Relaxed structures from a DFT study of the reaction NH* → H* + N* on Rh(111) precovered with 13.9 F per nm²

They can include metastable forms and reference structures, such as a clean host or a free molecule. Learned potentials proposed many of the starting structures, and made any amorphous part.

A slab (F14Rh64), relaxed in rev-vdW-DF2 with the first 32 atoms held:
78
Lattice="10.7803 0 0 -5.3901 9.336 0 0 0 22.5" pbc="T T F"
Rh 0 1.556 6
Rh 2.695 1.556 6
Rh 5.39 1.556 6
Rh 8.085 1.556 6
Rh -1.347 3.89 6
Rh 1.347 3.89 6
Rh 4.043 3.89 6
Rh 6.738 3.89 6
Rh -2.695 6.224 6
Rh 0 6.224 6
Rh 2.695 6.224 6
Rh 5.39 6.224 6
Rh -4.043 8.558 6
Rh -1.348 8.558 6
Rh 1.348 8.558 6
Rh 4.043 8.558 6
Rh 1.347 0.778 8.2
Rh 4.043 0.778 8.2
Rh 6.738 0.778 8.2
Rh 9.433 0.778 8.2
Rh 0 3.112 8.2
Rh 2.695 3.112 8.2
Rh 5.39 3.112 8.2
Rh 8.085 3.112 8.2
Rh -1.347 5.446 8.2
Rh 1.347 5.446 8.2
Rh 4.043 5.446 8.2
Rh 6.738 5.446 8.2
Rh -2.695 7.78 8.2
Rh 0 7.78 8.2
Rh 2.695 7.78 8.2
Rh 5.39 7.78 8.2
Rh 2.692 4.671 10.343
Rh 2.667 0.015 10.409
Rh 5.376 0.019 10.409
Rh 8.074 0.025 10.388
Rh 10.758 0.014 10.397
Rh 1.319 2.342 10.388
Rh 4.01 2.347 10.397
Rh 9.406 2.333 10.387
Rh 6.708 2.352 10.421
Rh -0.004 4.654 10.36
Rh 5.364 4.691 10.397
Rh 8.062 4.673 10.409
Rh -1.36 7.011 10.427
Rh 1.359 7.014 10.359
Rh 4.022 7.024 10.389
Rh 6.712 7.021 10.409
Rh 2.663 1.529 12.546
Rh -0.043 1.571 12.536
Rh 8.077 1.562 12.546
Rh -1.32 3.876 12.518
Rh 1.3 3.891 12.518
Rh 4.012 3.909 12.498
Rh 0.027 6.21 12.487
Rh 2.671 6.267 12.519
Rh 5.399 6.268 12.546
Rh 1.374 8.544 12.519
Rh 4.011 8.591 12.537
Rh 5.408 1.513 12.563
Rh 6.785 3.899 12.563
Rh -2.606 6.185 12.591
Rh -4.025 8.55 12.628
Rh -1.268 8.504 12.591
F 5.513 3.044 14.055
F 2.634 3.069 14.062
F 1.209 5.529 14.086
F 4.051 5.522 14.061
F 2.092 0.338 14.168
F 4.639 0.508 14.163
F 7.275 5.068 14.162
F -1.774 7.251 14.198
F 6.145 7.359 14.168
F 7.925 1.649 14.424
F -0.047 1.651 14.413
F -1.119 4.054 14.394
F 1.318 8.283 14.395
F 3.934 8.548 14.414
